Relaxed surfaces of Ba2BiO4 (I4/mmm)

Miller indices refer to the conventional cell with roughly a = 4.4 Å, c = 13.6 Å. A slab's termination, or an adsorbate's site, needn't be the most stable one. Unless it was free, the lattice is the bulk crystal's, which may come from another functional.

A (110) slab (8 Ba, 4 Bi and 16 O atoms), relaxed in r2SCAN with the first 12 atoms held:
28
Lattice="6.1659 0 0 -3.0829 6.7584 0 0 0 28.1318" pbc="T T F"
Bi 3.083 0 12.524
Ba 0 1.988 12.524
O 3.083 2.247 12.524
O 0 4.511 12.524
Ba 3.083 4.771 12.524
O 1.541 0 14.066
O 4.624 0 14.066
Bi 0 0 15.607
Ba 3.083 1.988 15.607
O 0 2.247 15.607
O 3.083 4.511 15.607
Ba 0 4.771 15.607
O 2.137 0 8.391
Bi 0.272 0 9.262
Ba 3.103 2.035 9.641
Ba 0.02 4.724 9.641
O 0.339 2.189 9.837
O 3.422 4.569 9.837
O 4.522 0 11.057
O 1.457 0 11.222
O 4.54 0 16.91
O 1.44 0 17.074
O 3.422 2.189 18.295
O 0.339 4.569 18.295
Ba 0.02 2.035 18.49
Ba 3.103 4.724 18.49
Bi 3.355 0 18.87
O 5.22 0 19.741

A (110) slab (8 Ba, 4 Bi and 16 O atoms), relaxed in r2SCAN with the first 14 atoms held:
28
Lattice="6.1659 0 0 -3.0829 6.7584 0 0 0 26.5903" pbc="T T F"
O 1.541 0 10.983
O 4.624 0 10.983
Bi 3.083 0 12.524
Ba 0 1.988 12.524
O 3.083 2.247 12.524
O 0 4.511 12.524
Ba 3.083 4.771 12.524
O 1.541 0 14.066
O 4.624 0 14.066
Bi 0 0 15.607
Ba 3.083 1.988 15.607
O 0 2.247 15.607
O 3.083 4.511 15.607
Ba 0 4.771 15.607
O 1.681 0 8.193
O 4.485 0 8.193
Bi 0 0 9.284
Ba 3.083 1.916 9.305
Ba 0 4.843 9.305
O 0 2.091 9.779
O 3.083 4.668 9.779
O 1.524 0 17.486
O 4.642 0 17.486
Ba 0 2.103 18.337
Ba 3.083 4.656 18.337
O 3.083 2.226 18.417
O 0 4.532 18.417
Bi 3.083 0 18.856

A (101) slab (8 Ba, 4 Bi and 16 O atoms), relaxed in r2SCAN with the first 11 atoms held:
28
Lattice="4.3599 0 0 -2.18 7.1013 0 0 0 31.7078" pbc="T T F"
O 0 0.8 12.739
Ba 0 3.202 13.514
O 2.18 5.094 14.124
Ba 0 6.985 14.734
O 2.18 2.286 15.509
O 0 4.424 16.199
Bi 2.18 4.424 16.199
O 2.18 6.563 16.889
Ba 0 1.864 17.663
O 2.18 3.755 18.274
Ba 0 5.647 18.884
Bi 0 0.245 7.966
O 0 6.914 8.289
O 0 1.957 9.131
Ba 0 4.516 9.523
O 2.18 6.114 9.775
Ba 2.18 1.203 10.638
O 2.18 3.637 11.474
O 0 5.766 12.047
Bi 2.18 5.765 12.035
O 2.18 1.112 19.466
O 0 3.095 20.193
Bi 2.18 3.046 20.305
O 2.18 5.114 20.738
Ba 0 0.406 21.994
O 2.18 2.616 22.304
Ba 0 4.246 22.802
O 0 6.516 22.851

A (211) slab (24 Ba, 12 Bi and 48 O atoms), relaxed in r2SCAN with the first 30 atoms held:
84
Lattice="9.6539 0 0 4.1294 13.7913 0 0 0 27.3791" pbc="T T F"
O 2.461 3.053 11.76
O 9.353 9.949 11.76
Ba 7.299 5.111 12.043
Ba 4.536 12.006 12.043
O 9.065 3.345 12.404
O 6.303 10.241 12.404
Bi 0.985 1.773 12.725
O 4.43 5.221 12.725
Bi 7.876 8.668 12.725
O 11.322 12.116 12.725
O 2.558 0.2 13.045
O 9.449 7.096 13.045
Ba 11.216 5.33 13.406
Ba 8.454 12.226 13.406
O 9.162 0.492 13.69
O 6.399 7.388 13.69
Ba 4.345 2.549 13.973
Ba 11.237 9.445 13.973
O 6.112 0.783 14.334
O 3.349 7.679 14.334
O 1.477 2.659 14.654
Bi 4.923 6.107 14.654
O 8.368 9.555 14.654
Bi 11.814 13.003 14.654
O 6.496 4.535 14.975
O 3.734 11.43 14.975
Ba 8.263 2.769 15.336
Ba 5.5 9.665 15.336
O 3.446 4.826 15.619
O 10.337 11.722 15.619
O 1.505 1.497 8.331
Ba 6.387 3.446 8.586
Ba 3.641 10.468 8.637
Bi 9.615 0.205 8.707
Bi 6.726 6.997 8.889
O 3.65 3.452 9.032
O 8.152 1.852 9.088
O 10.363 10.146 9.053
O 5.379 8.784 9.169
O 8.126 5.248 9.302
O 5.513 12.186 9.448
Ba 10.222 3.564 9.559
Ba 7.412 10.57 9.729
O 5.411 5.835 10.047
O 12.24 12.5 10.046
Ba 3.19 0.796 10.069
Ba 10.32 7.756 10.3
O 7.65 7.816 10.596
O 9.147 12.664 10.714
Bi 3.912 4.407 10.787
O 2.368 5.865 10.774
Bi 10.749 11.272 10.754
O 0.465 0.79 10.873
O 5.564 3.032 11.181
O 12.296 9.733 11.187
Ba 7.325 0.986 11.456
Ba 4.493 7.96 11.555
Ba 5.544 13.711 15.824
Ba 8.236 6.893 15.923
O 9.997 4.847 16.198
O 7.394 11.938 16.193
O 5.443 7.089 16.506
O 3.54 2.015 16.605
Bi 1.995 3.473 16.592
Bi 8.942 10.399 16.625
O 10.543 9.007 16.665
O 7.911 0.064 16.783
Ba 5.241 0.124 17.079
O 10.151 2.045 17.332
Ba 2.717 7.084 17.31
O 7.451 9.171 17.333
Ba 12.279 11.101 17.65
Ba 5.339 4.315 17.82
O 4.524 9.485 17.931
O 7.435 2.631 18.077
O 4.658 12.887 18.21
O 2.257 4.428 18.347
O 7.409 6.028 18.291
O 9.327 11.525 18.326
Bi 8.835 0.882 18.49
Bi 5.946 7.675 18.672
Ba 6.396 11.203 18.742
Ba 9.174 4.434 18.794
O 4.403 6.383 19.048

A (112) slab (16 Ba, 8 Bi and 32 O atoms), relaxed in r2SCAN with the first 26 atoms held:
56
Lattice="7.4283 0 0 0 12.3318 0 0 0 27.0196" pbc="T T F"
Ba 0.529 0 11.53
Ba 0.529 6.166 11.53
O 0.765 3.083 11.638
O 0.765 9.249 11.638
O 5.509 1.541 12.107
O 5.509 4.624 12.107
O 5.509 7.707 12.107
O 5.509 10.79 12.107
O 2.825 0 12.577
O 2.825 6.166 12.577
Ba 3.061 3.083 12.685
Ba 3.061 9.249 12.685
Bi 4.869 0 13.51
Bi 4.869 6.166 13.51
Ba 6.678 3.083 14.335
Ba 6.678 9.249 14.335
O 6.914 0 14.442
O 6.914 6.166 14.442
O 4.23 1.541 14.912
O 4.23 4.624 14.912
O 4.23 7.707 14.912
O 4.23 10.79 14.912
O 1.545 3.083 15.382
O 1.545 9.249 15.382
Ba 1.782 0 15.49
Ba 1.782 6.166 15.49
Bi 0.112 0 8.042
O 1.877 0 9.034
Ba 1.742 3.74 9
Ba 1.742 8.592 9
O 6.66 1.409 9.272
O 2.208 6.166 9.265
O 6.66 10.923 9.272
O 6.77 4.576 9.429
O 6.77 7.756 9.429
Ba 4.609 6.166 9.925
Ba 4.22 0 10.034
O 4.031 3.05 10.054
O 4.031 9.282 10.054
Bi 6.101 3.084 10.662
Bi 6.101 9.248 10.662
Bi 3.638 3.082 16.357
Bi 3.638 9.25 16.357
O 5.708 3.116 16.966
Ba 5.518 6.166 16.986
O 5.708 9.216 16.966
Ba 5.13 0 17.095
O 2.969 1.59 17.591
O 2.969 10.742 17.591
O 3.078 4.757 17.748
O 3.078 7.575 17.748
O 0.102 0 17.754
Ba 0.568 2.426 18.02
O 0.434 6.166 17.986
Ba 0.568 9.906 18.02
Bi 2.198 6.166 18.977
